Relaxed structures: amorphous SiO2/HfO2 with an oxide layer of 50% La and 50% V

Each slab has the added oxide between SiO2 below and HfO2 above. Learned potentials melted, quenched and relaxed it. DFT then relaxed only its middle, for up to 12 steps.

A slab (Hf24La4O112Si24V4), relaxed in r2SCAN:
168
Lattice="10.5 0 0 0 10.5 0 0 0 30" pbc="T T F"
O 9.397 2.346 5.33
O 8.346 4.826 5.337
O 0.727 4.237 5.363
Si 9.644 3.925 5.732
O 1.41 1.772 5.8
O 10.32 10.194 5.821
O 6.551 6.678 5.943
O 3.377 3.662 6.007
Si 10.37 1.303 6.116
Si 1.814 3.294 6.21
O 2.364 9.515 6.325
Si 7.235 5.285 6.453
O 4.699 8.564 6.549
O 6.019 4.172 6.598
Si 0.819 9.331 6.775
O 4.219 6.012 6.868
Si 5.361 7.169 6.935
Si 4.443 4.417 6.991
O 0.429 7.787 7.104
O 9.6 4.135 7.319
Si 3.451 9.07 7.453
O 9.992 1.498 7.697
O 1.483 3.366 7.808
O 7.773 5.666 7.963
O 2.749 7.837 8.29
O 0.869 9.965 8.275
Si 0.24 4.218 8.437
O 4.112 3.984 8.516
O 0.948 5.666 8.549
Si 1.226 7.245 8.452
O 5.928 7.349 8.463
O 4.053 10.207 8.456
Si 10.428 0.563 8.951
Si 7.254 6.701 9.118
O 6.483 10.289 9.353
O 8.061 8.043 9.587
O 9.107 10.45 9.642
Si 4.931 0.111 9.722
O 0.54 7.772 9.808
O 4.686 1.697 9.918
O 10.456 3.687 9.892
Si 4.179 3.232 9.984
Si 7.79 9.603 10.001
O 0.835 1.285 10.094
O 7.109 5.765 10.411
O 2.632 3.23 10.616
Si 1.052 2.767 10.71
O 5.32 3.942 10.959
O 4.463 9.744 11.002
Si 6.75 4.589 11.455
O 7.509 9.714 11.598
O 8.033 3.596 11.713
O 2.711 7.715 11.657
La 0.486 7.398 11.927
Si 4.054 8.49 11.94
O 5.315 7.452 12.063
O 0.34 2.966 12.151
O 9.782 5.458 12.367
Si 9.502 3.883 12.502
O 6.57 5.357 12.922
Si 7.941 9.322 13.079
O 9.58 9.339 13.085
Si 6.146 6.912 13.323
O 7.597 7.75 13.348
O 4.015 9.051 13.488
O 1.445 9.165 13.917
O 9.297 3.587 14.101
O 0.138 1.002 14.231
O 7.303 10.363 14.17
Si 0.053 9.935 14.281
Si 2.867 8.654 14.526
O 3.089 1.002 14.579
O 2.636 7.042 14.77
O 10.479 6.61 14.919
O 5.783 6.89 14.875
La 8.309 5.483 14.976
Si 1.415 6.266 15.536
O 1.802 4.66 15.668
O 9.99 9.408 15.679
V 6.93 0.058 15.927
La 0.124 2.433 15.851
O 6.471 3.517 15.943
O 3.322 9.278 15.958
V 3.39 0.683 16.084
O 5.303 0.496 16.449
O 3.745 2.642 16.421
O 7.139 9.05 16.456
O 4.478 5.28 16.604
O 8.898 3.728 16.733
V 3.257 4.201 16.732
O 8.042 1.149 16.769
O 1.839 0.883 16.913
O 8.653 6.643 17.027
O 1.284 6.871 17.052
Hf 10.037 8.016 17.071
V 7.362 3.176 17.237
La 5.127 7.476 17.169
O 2.666 4.353 18.339
O 7.09 4.512 18.396
O 9.93 9.659 18.442
O 10.351 1.85 18.742
O 6.76 2.079 18.734
O 3.485 9.925 18.72
O 10.293 4.781 18.849
O 3.261 7.133 18.829
O 6.802 7.251 18.834
O 6.769 10.03 18.897
O 3.388 1.916 19.006
O 10.274 7.239 19.005
Hf 8.533 0.625 19.108
Hf 1.699 0.771 19.063
Hf 8.483 5.978 19.116
Hf 1.523 6.019 19.181
Hf 5.065 0.641 19.266
Hf 10.284 3.352 20.298
Hf 6.693 3.46 20.35
O 4.992 4.452 20.265
Hf 3.378 8.483 20.337
O 1.474 9.754 20.337
Hf 3.328 3.423 20.379
Hf 6.724 8.531 20.404
Hf 10.246 8.674 20.429
O 8.451 4.522 20.574
O 1.622 4.552 20.608
O 8.588 9.816 20.643
O 8.575 1.976 20.694
O 5.024 9.799 20.706
O 1.497 1.993 20.753
O 5.152 1.966 20.838
O 8.511 7.244 20.808
O 1.553 7.263 20.829
O 5.048 7.354 20.892
O 3.297 3.146 22.471
O 6.797 3.148 22.472
O 10.291 3.15 22.474
O 3.296 8.398 22.483
O 6.798 8.4 22.485
O 10.29 8.401 22.486
O 3.299 0.619 22.669
O 6.8 0.62 22.672
O 10.298 0.621 22.672
O 3.299 5.872 22.675
O 6.801 5.873 22.677
O 10.299 5.874 22.679
Hf 1.548 1.735 22.954
Hf 5.05 1.734 22.955
Hf 8.548 1.738 22.957
Hf 1.549 6.987 22.969
Hf 5.051 6.986 22.968
Hf 8.549 6.99 22.972
Hf 3.299 4.397 24.057
Hf 6.8 4.397 24.06
Hf 10.299 4.398 24.061
Hf 3.299 9.653 24.064
Hf 6.799 9.652 24.066
Hf 10.298 9.654 24.067
O 1.548 3.104 24.425
O 5.049 3.103 24.427
O 8.547 3.105 24.432
O 1.546 8.358 24.439
O 5.048 8.357 24.44
O 8.546 8.358 24.447
O 1.55 0.3 24.485
O 5.048 0.299 24.486
O 8.549 0.301 24.488
O 1.552 5.545 24.491
O 5.049 5.544 24.49
O 8.55 5.546 24.492

A slab (Hf24La4O112Si24V4), relaxed in r2SCAN:
168
Lattice="10.5 0 0 0 10.5 0 0 0 30" pbc="T T F"
O 9.19 0.723 5.479
O 6.332 1.3 5.458
O 3.861 0.31 5.622
O 1.359 10.039 5.705
O 3.289 8.157 5.885
O 3.444 5.372 6.038
Si 7.74 1.018 6.233
Si 4.929 1.329 6.312
Si 2.856 9.693 6.268
Si 10.483 0.13 6.35
O 4.402 2.863 6.392
Si 3.821 6.833 6.665
O 5.456 6.79 6.682
O 1.947 3.514 7.037
Si 3.469 4.04 6.988
O 7.414 4.981 6.951
O 8.003 7.577 7.048
O 7.447 10.14 7.015
O 0.426 1.409 7.22
O 7.867 2.301 7.219
O 9.841 3.925 7.186
O 9.927 9.384 7.224
Si 6.879 6.454 7.376
Si 0.567 2.962 7.612
Si 8.284 3.799 7.647
Si 8.409 9.022 7.653
O 5.157 0.792 7.846
O 3.045 9.826 7.898
O 3.082 6.84 8.143
O 3.98 4.497 8.493
O 5.314 8.679 8.666
Si 4.472 10.071 8.671
O 6.716 6.516 8.995
O 0.556 2.949 9.23
O 8.104 3.951 9.239
O 8.279 9.181 9.245
Si 3.354 5.817 9.325
Si 5.684 7.518 9.769
O 0.156 8.19 9.908
O 1.9 5.967 10.095
O 4.494 6.488 10.225
O 4.361 10.329 10.239
O 2.288 1.208 10.412
Si 9.407 9.13 10.392
O 9.832 0.202 10.604
Si 1.368 2.51 10.568
Si 1.141 7.237 10.789
Si 8.116 3.891 10.866
O 2.405 3.632 11.132
O 6.196 8.175 11.105
Si 3.586 0.743 11.305
O 8.229 2.277 11.397
O 6.707 4.446 11.485
O 2.272 8.19 11.451
O 9.377 4.606 11.576
Si 9.535 1.292 11.743
O 4.572 1.865 11.84
O 0.322 2.248 11.791
O 8.761 8.673 11.763
O 0.221 6.729 11.994
O 4.222 5.265 12.591
O 3.057 10.367 12.593
V 2.789 4.221 12.75
Si 5.89 5.1 12.772
Si 10.217 5.408 12.755
Hf 7.101 8.363 12.821
Si 2.195 9.034 12.818
La 6.362 1.686 13.143
O 9.184 0.602 13.195
O 1.169 4.753 13.241
O 0.668 9.398 13.209
O 6.497 6.482 13.324
O 6.309 10.007 13.434
O 3.197 3.147 13.857
O 5.971 3.981 13.931
O 9.34 5.674 14.043
O 2.794 8.101 14.04
Si 9.805 9.755 13.994
O 8.717 8.604 14.317
O 10.31 10.249 15.499
O 7.073 2.259 15.605
V 2.41 7.391 15.596
O 5.075 7.29 15.684
O 0.806 7.51 15.802
La 5.039 4.743 15.917
O 2.675 5.654 15.896
La 8.801 6.731 15.973
O 5.044 0.671 16.391
O 7.707 10.347 16.386
O 7.243 4.958 16.529
Si 6.598 1.067 16.595
O 2.296 2.77 16.553
O 9.978 4.46 16.604
O 3.058 8.388 16.893
Hf 8.297 3.378 17.01
V 9.337 10.489 16.952
O 9.608 1.664 17.096
Hf 1.364 4.44 17.08
V 5.027 7.872 17.246
Hf 3.52 1.488 17.442
O 9.568 8.655 17.55
O 6.579 8.364 17.627
O 4.5 3.241 17.859
O 7.027 1.716 18.011
O 4.81 6.31 17.988
O 1.321 6.169 18.367
O 1.896 0.547 18.505
O 8.311 6.58 18.742
La 1.348 8.526 18.753
O 9.253 0.021 18.904
O 1.268 3.611 18.965
O 8.308 3.556 19.007
O 4.373 8.693 19.116
O 4.512 1.039 19.194
Hf 8.322 8.547 19.295
Hf 8.091 1.525 19.814
Hf 4.754 3.313 19.84
Hf 1.22 1.842 19.858
Hf 4.692 6.598 20.011
O 7.03 10.178 19.964
O 3.451 4.885 20.104
O 6.032 4.939 20.074
Hf 8.166 5.254 20.125
Hf 1.442 5.416 20.203
Hf 5.135 10.074 20.291
O 9.917 8.102 20.404
O 2.72 7.333 20.506
O 9.893 2.116 20.561
O 6.393 2.329 20.608
O 2.957 2.403 20.595
O 10.051 5.02 20.582
O 6.395 7.709 20.554
O 1.187 1.037 22.147
O 4.683 1.038 22.149
O 8.186 1.037 22.148
O 1.187 6.288 22.151
O 4.684 6.287 22.152
O 8.183 6.289 22.152
O 1.184 3.559 22.34
O 4.685 3.56 22.344
O 8.185 3.56 22.343
O 1.184 8.809 22.342
O 4.688 8.812 22.341
O 8.184 8.809 22.345
Hf 2.934 2.441 22.633
Hf 6.434 2.442 22.633
Hf 9.935 2.441 22.632
Hf 2.936 7.692 22.635
Hf 6.433 7.69 22.638
Hf 9.935 7.691 22.637
Hf 1.185 5.025 23.73
Hf 4.684 5.025 23.733
Hf 8.185 5.025 23.731
Hf 1.185 10.276 23.729
Hf 4.686 10.276 23.73
Hf 8.185 10.275 23.731
O 2.933 1.065 24.105
O 6.436 1.06 24.1
O 9.934 1.061 24.101
O 2.934 6.316 24.108
O 6.432 6.311 24.108
O 9.935 6.312 24.105
O 2.932 3.874 24.159
O 6.436 3.87 24.162
O 9.935 3.872 24.16
O 2.936 9.126 24.158
O 6.434 9.119 24.167
O 9.935 9.122 24.163

A slab (Hf24La4O112Si24V4), relaxed in r2SCAN:
168
Lattice="10.5 0 0 0 10.5 0 0 0 30" pbc="T T F"
O 3.067 4.83 5.367
O 4.667 7.1 5.435
O 5.625 4.54 5.487
O 2.52 8.545 5.562
O 5.421 1.825 5.747
O 1.335 2.779 5.776
O 0.708 10.421 5.819
Si 4.436 5.567 5.881
O 0.04 7.7 5.896
O 4.965 9.688 5.879
O 9.241 5.176 6.007
O 7.597 3.036 6.246
Si 4.02 8.399 6.171
O 3.071 0.876 6.268
Si 1.106 8.886 6.279
Si 1.522 1.25 6.382
Si 5.995 3.208 6.351
Si 2.011 4.146 6.409
Si 4.64 0.647 6.513
Si 10.241 6.297 6.674
O 1.077 5.396 6.862
Si 8.636 4.002 6.976
O 4.352 5.691 7.501
O 9.753 3.099 7.717
O 2.792 3.655 7.762
O 3.855 8.33 7.801
O 1.115 1.322 7.927
O 5.402 3.393 7.876
O 1.316 8.785 7.906
O 5.012 0.699 8.097
O 7.817 4.798 8.133
O 9.558 6.74 8.094
Si 4.153 4.334 8.36
Si 10.461 2.067 8.735
Si 2.661 8.774 8.823
Si 8.626 5.834 9.062
O 3.116 10.158 9.542
Si 4.526 0.483 9.621
O 9.538 0.996 9.555
O 0.656 3.041 9.823
O 3.978 4.418 9.94
O 7.608 6.785 9.884
O 2.535 7.659 10.029
O 9.575 5.121 10.129
O 4.24 1.868 10.397
O 5.692 10.246 10.481
O 0.096 9.443 10.94
Si 9.882 0.411 11.036
Si 3.819 3.252 11.079
Si 0.815 2.977 11.423
Si 7.229 6.809 11.463
Si 3.068 7.598 11.58
Si 9.805 5.516 11.677
O 5.873 6.005 11.667
O 4.458 8.352 11.658
O 0.365 1.468 11.793
O 2.367 3.158 11.755
O 0.17 6.877 11.811
Si 5.709 9.33 11.827
O 7.025 8.36 11.903
O 8.624 0.225 12.043
O 0.007 4.159 12.231
O 3.341 6.12 12.228
Si 0.426 8.431 12.178
O 4.724 3.787 12.301
O 8.368 5.969 12.283
O 2.01 8.433 12.511
Si 4.754 5.377 12.619
O 5.431 10.147 13.19
O 10.092 9.006 13.474
Si 8.992 10.325 13.594
O 6.728 1.997 13.999
O 5.127 5.52 14.191
O 9.802 0.992 14.36
V 5.612 0.884 14.48
O 7.751 9.904 14.495
O 4.154 1.689 14.554
O 8.051 7.123 14.85
O 0.47 6.058 14.91
O 7.808 4.578 15.063
V 6.291 5.087 15.499
V 9.549 6.925 15.498
La 8.108 2.302 15.876
O 0.811 3.476 15.907
La 0.683 10.375 15.945
O 6.046 0.598 16.211
O 5.763 3.672 16.246
O 9.774 8.378 16.317
La 3.457 3.02 16.384
La 7.251 8.861 16.447
V 0.768 5.011 16.453
O 2.379 5.453 16.747
O 6.155 6.338 16.695
O 2.402 1.022 16.832
O 9.519 5.757 16.843
O 9.328 0.662 16.924
O 0.617 4.689 18.431
O 4.209 2.111 18.474
O 7.644 2.071 18.473
O 7.737 7.385 18.5
O 0.743 9.981 18.543
O 4.204 4.766 18.569
O 0.721 7.187 18.619
O 4.175 7.296 18.551
O 7.515 10.011 18.576
O 4.232 10.086 18.648
O 0.645 1.988 18.678
O 7.673 4.852 18.682
Hf 5.93 6.109 18.833
Hf 2.433 0.835 18.888
Hf 5.892 0.864 18.908
Hf 9.433 0.875 18.924
Hf 2.509 6.135 18.896
Hf 9.398 6.13 18.954
Hf 0.666 3.428 20.109
Hf 4.195 3.469 20.12
Hf 7.646 3.455 20.108
Hf 0.715 8.661 20.099
Hf 4.194 8.698 20.112
Hf 7.68 8.702 20.14
O 2.468 2.344 20.319
O 5.915 2.303 20.344
O 5.958 7.565 20.302
O 9.368 2.365 20.368
O 2.467 7.572 20.373
O 9.427 7.588 20.38
O 2.394 4.868 20.509
O 9.411 10.089 20.525
O 5.894 4.854 20.553
O 9.499 4.867 20.555
O 2.42 10.077 20.562
O 5.943 10.126 20.579
O 0.68 3.71 22.237
O 4.177 3.708 22.239
O 7.677 3.709 22.237
O 0.679 8.96 22.236
O 4.178 8.958 22.237
O 7.679 8.959 22.234
O 0.68 0.987 22.43
O 4.18 0.986 22.431
O 7.679 0.986 22.43
O 0.68 6.236 22.431
O 4.179 6.234 22.434
O 7.68 6.235 22.43
Hf 2.428 5.122 22.723
Hf 5.929 5.122 22.722
Hf 9.43 5.122 22.721
Hf 2.429 10.373 22.721
Hf 5.928 10.373 22.72
Hf 9.43 10.373 22.719
Hf 0.68 2.458 23.82
Hf 4.179 2.457 23.821
Hf 7.679 2.458 23.82
Hf 0.679 7.709 23.82
Hf 4.18 7.708 23.821
Hf 7.68 7.708 23.818
O 2.43 1.311 24.245
O 5.929 1.312 24.245
O 9.429 1.311 24.244
O 2.426 3.753 24.197
O 5.929 3.754 24.196
O 9.429 3.751 24.194
O 2.429 6.561 24.246
O 5.931 6.563 24.244
O 9.429 6.561 24.245
O 2.427 9.003 24.194
O 5.93 9.004 24.193
O 9.428 9.002 24.191

A slab (Hf24La4O112Si24V4), relaxed in r2SCAN:
168
Lattice="10.5 0 0 0 10.5 0 0 0 30" pbc="T T F"
O 4.816 9.271 5.338
O 5.303 1.534 5.465
O 7.318 10.379 5.55
O 2.946 6.941 5.562
O 1.127 8.597 5.653
O 5.71 4.229 5.766
Si 5.718 0.02 5.912
O 1.994 0.681 5.982
O 5.503 6.865 6.046
O 0.053 6.23 6.129
Si 4.252 7.87 6.054
Si 1.434 7.113 6.247
Si 5.011 2.874 6.347
O 3.381 3.003 6.313
O 7.854 5.862 6.264
O 9.991 10.393 6.256
O 0.699 2.908 6.422
O 8.59 2.023 6.539
Si 1.025 9.971 6.481
Si 8.499 0.38 6.562
Si 6.28 5.552 6.553
Si 2.096 2.129 6.738
Si 9.253 5.872 7.097
Si 9.8 2.844 7.269
O 5.594 0.103 7.535
O 3.852 8.416 7.521
O 9.397 4.352 7.635
O 5.571 2.79 7.891
O 1.685 7.072 7.867
O 1.512 9.627 8.011
O 8.112 10.235 8.005
O 6.005 5.307 8.154
O 2.183 1.842 8.342
O 9.069 6.907 8.36
Si 2.499 8.381 8.403
O 10.091 1.973 8.606
Si 6.66 10.375 8.717
Si 5.738 3.947 9.03
O 6.212 8.951 9.31
Si 0.989 1.896 9.405
O 6.843 0.879 9.944
O 4.374 4.152 9.911
Si 8.948 6.927 10.027
O 2.745 8.3 9.997
O 6.892 3.582 10.112
O 1.177 0.583 10.291
O 1.11 3.202 10.328
O 9.49 5.536 10.646
O 7.401 7.112 10.602
O 9.756 8.177 10.718
Si 6.411 8.373 10.787
O 9.178 0.148 11.308
Si 7.6 0.468 11.331
O 4.946 8.152 11.41
Si 3.414 8.656 11.431
Si 4.278 4.286 11.532
Si 6.905 3.233 11.727
O 3.253 10.251 11.706
Si 1.762 0.402 11.773
O 6.986 9.528 11.787
Si 1.385 3.321 11.915
Si 9.773 9.264 11.943
O 4.827 5.751 11.979
O 2.781 4.114 12.071
O 7.377 1.763 12.214
O 5.354 3.288 12.212
Si 9.356 5.045 12.218
O 0.847 9.668 12.333
O 7.957 4.232 12.387
O 1.623 1.82 12.524
O 0.129 4.068 12.567
O 2.893 7.824 12.758
O 9.29 6.27 13.199
V 4.27 6.697 13.357
O 9.279 8.879 13.42
O 3.578 5.589 14.332
O 5.457 7.386 14.306
La 0.991 8.697 14.652
O 2.499 0.182 14.781
La 8.13 7.207 14.866
O 7.076 2.265 15.109
O 6.896 5.213 15.366
O 0.024 0.402 15.464
O 10.419 6.558 15.601
V 1.621 0.621 16.138
V 7.076 3.632 16.053
O 2.401 7.237 16.06
La 8.495 0.788 16.562
La 4.448 5.71 16.587
V 1.2 6.213 16.668
O 8.773 8.769 16.663
O 2.045 4.735 16.798
O 1.854 2.114 16.93
O 8.568 3.37 16.884
O 5.57 3.603 16.948
O 1.754 9.643 17.029
O 0.774 6.842 18.228
O 9.838 1.387 18.34
O 3.867 7.281 18.473
O 6.979 7.281 18.529
O 7.139 1.988 18.634
Hf 2.135 3.309 18.572
O 3.843 4.64 18.649
O 7.077 9.856 18.59
O 3.831 2.135 18.702
Hf 8.713 8.556 18.687
O 0.196 4.194 18.788
O 3.777 9.801 18.807
O 7.221 4.532 18.853
Hf 2.035 8.624 18.921
Hf 8.886 3.208 19.033
O 0.11 9.33 18.957
Hf 5.507 3.233 19.092
Hf 5.434 8.543 19.14
O 1.7 1.783 19.932
O 9.099 6.968 19.926
Hf 0.035 0.548 20.116
Hf 7.175 0.682 20.24
Hf 3.612 0.765 20.191
Hf 0.293 5.754 20.155
Hf 3.703 5.956 20.233
Hf 7.245 5.96 20.196
O 1.972 7.107 20.362
O 5.442 7.105 20.546
O 5.444 1.808 20.556
O 8.909 1.859 20.59
O 2.05 4.543 20.567
O 1.966 9.849 20.619
O 8.766 9.756 20.58
O 5.421 4.573 20.678
O 8.986 4.591 20.686
O 5.497 9.802 20.7
O 0.194 0.456 22.317
O 3.694 0.46 22.31
O 7.189 0.456 22.312
O 0.191 5.706 22.321
O 3.696 5.71 22.318
O 7.191 5.706 22.321
O 0.194 3.179 22.512
O 3.688 3.183 22.513
O 7.19 3.182 22.512
O 0.191 8.43 22.508
O 3.69 8.434 22.516
O 7.192 8.429 22.511
Hf 1.941 4.294 22.805
Hf 5.44 4.296 22.806
Hf 8.943 4.296 22.803
Hf 1.94 9.546 22.797
Hf 5.442 9.544 22.799
Hf 8.941 9.545 22.798
Hf 0.192 1.709 23.899
Hf 3.691 1.707 23.898
Hf 7.189 1.709 23.896
Hf 0.192 6.962 23.9
Hf 3.691 6.96 23.902
Hf 7.192 6.958 23.903
O 1.949 0.414 24.271
O 5.443 0.414 24.27
O 8.934 0.417 24.268
O 1.939 2.854 24.331
O 5.437 2.854 24.326
O 8.943 2.856 24.323
O 1.947 5.666 24.274
O 5.441 5.663 24.28
O 8.943 5.666 24.276
O 1.937 8.107 24.325
O 5.442 8.104 24.324
O 8.942 8.107 24.324

A slab (Hf24La4O112Si24V4), relaxed in r2SCAN:
168
Lattice="10.5 0 0 0 10.5 0 0 0 30" pbc="T T F"
O 3.835 1.949 5.395
O 5.42 7.312 5.393
O 4.566 9.791 5.477
O 4.214 4.76 5.642
O 7.179 9.641 5.555
O 2.009 0.063 5.828
O 2.869 7.014 5.932
O 0.617 8.298 5.885
O 9.753 10.49 5.886
Si 3.579 0.453 6.038
O 0.619 5.64 6.021
Si 5.799 8.831 5.96
Si 4.319 6.324 6.137
O 7.817 1.751 6.244
Si 3.627 3.347 6.24
Si 8.202 0.136 6.367
O 2.006 3.444 6.418
Si 0.658 9.84 6.383
O 9.778 3.491 6.529
Si 1.352 7.005 6.481
Si 0.667 4.243 6.851
Si 8.435 2.931 7.229
O 3.978 0.544 7.616
O 4.425 3.103 7.636
O 5.976 8.555 7.553
O 4.625 6.351 7.74
O 7.401 4.099 7.752
O 0.725 9.852 7.992
O 8.092 10.269 7.961
O 1.272 7.04 8.114
O 0.771 4.534 8.449
Si 4.677 1.736 8.475
O 8.822 2.155 8.595
Si 5.634 7.336 8.566
O 6.238 1.427 8.799
Si 7.788 0.97 9.01
O 6.863 6.361 9.015
Si 7.21 4.798 9.231
Si 1.028 5.976 9.338
Si 1.145 10.155 9.443
O 1.482 1.214 9.658
O 5.034 7.984 9.898
O 2.405 9.239 9.944
O 3.995 1.807 9.967
O 8.538 4.544 10.126
O 10.341 6.931 10.123
O 5.969 4.306 10.196
O 10.39 9.72 10.338
O 7.811 0.213 10.44
O 2.059 5.735 10.519
Si 2.624 1.556 10.743
Si 10.266 8.256 11.026
Si 5.226 7.902 11.495
O 2.062 2.812 11.641
Si 2.511 9.181 11.568
Si 8.781 4.248 11.732
O 8.818 8.417 11.716
Si 7.802 9.708 11.718
Si 5.88 4.775 11.763
O 2.63 0.317 11.886
O 6.347 8.994 11.935
O 8.994 2.621 11.955
O 5.481 6.366 11.952
O 1.141 8.345 12.053
O 3.775 8.357 12.124
O 9.99 5.078 12.31
O 7.345 4.623 12.443
O 4.846 3.792 12.515
La 1.547 5.805 12.838
O 8.257 0.197 12.917
Si 9.09 1.568 13.183
V 1.642 2.289 13.269
O 0.239 1.169 13.393
O 3.232 2.306 14.047
O 0.96 3.543 13.995
Si 4.177 3.728 14.021
O 3.309 5.048 14.196
O 8.61 2.151 14.593
O 3.24 9.389 14.975
O 5.314 3.558 15.146
O 6.039 9.655 15.057
O 0.519 6.112 15.193
O 0.39 9.46 15.189
V 4.727 9.323 15.949
O 8.424 6.421 16.014
V 1.759 9.34 16.021
La 6.649 1.684 16.099
La 10.397 1.77 16.181
La 6.196 5.591 16.26
V 9.957 5.816 16.403
O 8.601 0.619 16.838
O 9.874 4.132 16.815
O 4.763 7.807 16.841
O 7.297 3.795 16.886
O 1.957 7.898 16.91
O 1.833 0.344 16.951
O 4.657 0.139 17.058
O 10.209 6.411 18.125
O 4.758 5.498 18.29
Hf 3.309 7.36 18.435
O 9.792 2.145 18.511
O 4.564 2.414 18.457
O 2.017 2.479 18.494
Hf 8.443 3.783 18.547
O 2.208 5.643 18.528
O 9.994 9.231 18.544
Hf 3.229 0.748 18.567
O 7.26 2.009 18.61
O 7.522 5.85 18.581
O 7.364 9.179 18.598
Hf 8.68 0.374 18.865
Hf 8.73 7.601 18.942
O 2.699 9.278 18.904
Hf 3.41 4.022 18.991
O 4.903 7.588 19.788
O 4.851 0.357 19.898
O 10.069 4.184 19.915
Hf 0.672 2.329 20.046
Hf 6.04 5.75 19.993
Hf 0.761 5.826 19.999
Hf 0.911 9.283 20.037
Hf 5.908 2.203 20.056
Hf 6.036 9.241 20.105
O 10.163 0.494 20.324
O 2.134 0.683 20.415
O 7.323 3.948 20.364
O 4.816 4.046 20.422
O 2.133 7.427 20.422
O 10.077 7.503 20.415
O 7.346 0.459 20.558
O 2.07 4.027 20.558
O 7.354 7.481 20.552
O 0.962 2.251 22.161
O 6.208 2.267 22.16
O 0.966 5.754 22.162
O 6.211 5.757 22.16
O 0.959 9.26 22.155
O 6.209 9.255 22.153
O 8.741 5.755 22.349
O 3.486 9.26 22.348
O 3.486 2.261 22.359
O 8.736 2.261 22.355
O 3.489 5.758 22.356
O 8.733 9.256 22.359
Hf 2.371 0.509 22.642
Hf 7.624 0.509 22.641
Hf 2.373 4.009 22.647
Hf 7.62 4.009 22.645
Hf 2.373 7.509 22.639
Hf 7.622 7.504 22.641
Hf 4.957 2.26 23.746
Hf 10.207 2.256 23.743
Hf 4.958 5.759 23.745
Hf 10.206 5.755 23.742
Hf 4.957 9.258 23.736
Hf 10.209 9.256 23.741
O 1 0.504 24.115
O 6.249 0.51 24.108
O 1 4.004 24.117
O 6.251 4.012 24.119
O 1.001 7.511 24.109
O 6.251 7.509 24.112
O 3.81 0.507 24.167
O 9.06 0.509 24.169
O 3.809 4.012 24.176
O 9.059 4.009 24.171
O 3.81 7.513 24.166
O 9.06 7.502 24.169
